Relaxed structures from a DFT study of Ni on Ru's site at the coherent twin boundary on (111) in Ru (Fm-3m)

They can include metastable forms and reference structures, such as a clean host or a free molecule. Learned potentials proposed many of the starting structures, and made any amorphous part.

A guest at one site (NiRu191), relaxed in r2SCAN:
192
Lattice="8.0305 -4.6364 0 0 9.2729 0 0 0 34.8831" pbc="T T T"
Ru 4.015 -2.318 0.041
Ru 6.693 -2.32 0.041
Ni 0 0 0.041
Ru 2.674 0 0.041
Ru 5.354 0 0.041
Ru 1.337 2.316 0.041
Ru 4.015 2.318 0.041
Ru 6.693 2.32 0.041
Ru 0 4.636 0.041
Ru 2.677 4.636 0.041
Ru 5.356 4.636 0.041
Ru 1.337 6.957 0.041
Ru 5.358 -3.094 2.224
Ru 1.335 -0.771 2.222
Ru 4.015 -0.77 2.232
Ru 6.69 -0.775 2.232
Ru 0 1.541 2.222
Ru 2.672 1.543 2.224
Ru 5.356 1.544 2.232
Ru 1.341 3.862 2.232
Ru 4.016 3.867 2.232
Ru 6.696 3.866 2.222
Ru 0 6.187 2.224
Ru 2.674 6.181 2.232
Ru 6.693 -3.864 4.393
Ru 2.667 -1.54 4.377
Ru 5.348 -1.544 4.396
Ru 1.337 0.772 4.393
Ru 4.02 0.777 4.396
Ru 6.693 0.767 4.396
Ru 0 3.079 4.377
Ru 2.682 3.093 4.396
Ru 5.364 3.097 4.377
Ru 1.337 5.403 4.396
Ru 4.011 5.413 4.396
Ru 0 7.729 4.393
Ru 4.019 -2.32 6.624
Ru 6.691 -2.32 6.618
Ru 0 0 6.622
Ru 2.676 0.002 6.618
Ru 5.354 0 6.615
Ru 1.34 2.317 6.618
Ru 4.012 2.316 6.624
Ru 6.694 2.318 6.618
Ru 0 4.641 6.624
Ru 2.677 4.636 6.615
Ru 5.354 4.638 6.618
Ru 1.337 6.954 6.618
Ru 5.353 -3.091 8.755
Ru 1.339 -0.773 8.758
Ru 4.015 -0.773 8.759
Ru 6.692 -0.773 8.759
Ru 0 1.546 8.758
Ru 2.677 1.546 8.755
Ru 5.354 1.545 8.759
Ru 1.338 3.864 8.759
Ru 4.015 3.864 8.759
Ru 6.692 3.864 8.758
Ru 0 6.182 8.755
Ru 2.677 6.182 8.759
Ru 4.015 -2.318 10.897
Ru 6.692 -2.318 10.896
Ru 0 0 10.895
Ru 2.677 0 10.896
Ru 5.354 0 10.896
Ru 1.338 2.319 10.896
Ru 4.015 2.318 10.897
Ru 6.692 2.318 10.896
Ru 0 4.636 10.897
Ru 2.677 4.636 10.896
Ru 5.353 4.636 10.896
Ru 1.339 6.955 10.896
Ru 6.692 -3.864 13.124
Ru 2.677 -1.545 13.122
Ru 5.354 -1.546 13.124
Ru 1.339 0.773 13.124
Ru 4.015 0.773 13.124
Ru 6.692 0.773 13.124
Ru 0 3.091 13.122
Ru 2.677 3.091 13.124
Ru 5.354 3.091 13.122
Ru 1.338 5.409 13.124
Ru 4.015 5.409 13.124
Ru 0 7.727 13.124
Ru 5.354 -3.091 15.29
Ru 1.338 -0.773 15.29
Ru 4.015 -0.773 15.29
Ru 6.692 -0.773 15.29
Ru 0 1.545 15.29
Ru 2.677 1.545 15.29
Ru 5.354 1.546 15.29
Ru 1.338 3.864 15.29
Ru 4.015 3.864 15.29
Ru 6.692 3.864 15.29
Ru 0 6.182 15.29
Ru 2.677 6.182 15.29
Ru 4.015 -2.318 17.482
Ru 6.692 -2.318 17.482
Ru 0 0 17.482
Ru 2.677 0 17.482
Ru 5.354 0 17.482
Ru 1.338 2.318 17.482
Ru 4.015 2.318 17.482
Ru 6.692 2.318 17.482
Ru 0 4.636 17.482
Ru 2.677 4.636 17.482
Ru 5.354 4.636 17.482
Ru 1.338 6.955 17.482
Ru 6.692 -3.864 19.674
Ru 2.677 -1.545 19.675
Ru 5.354 -1.546 19.674
Ru 1.338 0.773 19.674
Ru 4.015 0.773 19.674
Ru 6.692 0.773 19.674
Ru 0 3.091 19.675
Ru 2.677 3.091 19.674
Ru 5.354 3.091 19.675
Ru 1.338 5.409 19.674
Ru 4.015 5.409 19.674
Ru 0 7.728 19.674
Ru 5.354 -3.091 21.842
Ru 1.339 -0.773 21.841
Ru 4.015 -0.773 21.841
Ru 6.692 -0.773 21.841
Ru 0 1.546 21.841
Ru 2.677 1.545 21.842
Ru 5.354 1.546 21.841
Ru 1.338 3.864 21.841
Ru 4.015 3.864 21.841
Ru 6.692 3.864 21.841
Ru 0 6.182 21.842
Ru 2.677 6.182 21.841
Ru 4.015 -2.318 24.068
Ru 6.692 -2.318 24.069
Ru 0 0 24.07
Ru 2.677 0 24.069
Ru 5.354 0 24.069
Ru 1.339 2.318 24.069
Ru 4.015 2.318 24.068
Ru 6.692 2.318 24.069
Ru 0 4.636 24.068
Ru 2.677 4.636 24.069
Ru 5.353 4.637 24.069
Ru 1.338 6.954 24.069
Ru 6.692 -3.864 26.207
Ru 2.677 -1.546 26.209
Ru 5.354 -1.545 26.206
Ru 1.339 0.773 26.207
Ru 4.015 0.773 26.206
Ru 6.692 0.773 26.206
Ru 0 3.091 26.209
Ru 2.677 3.091 26.206
Ru 5.353 3.091 26.209
Ru 1.338 5.409 26.206
Ru 4.015 5.409 26.206
Ru 0 7.727 26.207
Ru 4.012 -2.316 28.341
Ru 6.694 -2.318 28.347
Ru 0 0 28.343
Ru 2.676 -0.002 28.347
Ru 5.354 0 28.349
Ru 1.337 2.319 28.347
Ru 4.019 2.32 28.341
Ru 6.691 2.32 28.347
Ru 0 4.632 28.341
Ru 2.677 4.636 28.349
Ru 5.354 4.635 28.347
Ru 1.34 6.956 28.347
Ru 5.364 -3.097 30.588
Ru 1.337 -0.772 30.572
Ru 4.02 -0.777 30.569
Ru 6.693 -0.767 30.569
Ru 0 1.544 30.572
Ru 2.667 1.54 30.588
Ru 5.348 1.544 30.569
Ru 1.337 3.869 30.569
Ru 4.011 3.86 30.569
Ru 6.693 3.864 30.572
Ru 0 6.194 30.588
Ru 2.682 6.18 30.569
Ru 6.696 -3.866 32.743
Ru 2.672 -1.543 32.74
Ru 5.356 -1.544 32.733
Ru 1.335 0.771 32.743
Ru 4.015 0.77 32.733
Ru 6.69 0.775 32.733
Ru 0 3.085 32.74
Ru 2.674 3.092 32.733
Ru 5.358 3.094 32.74
Ru 1.341 5.411 32.733
Ru 4.016 5.406 32.733
Ru 0 7.732 32.743
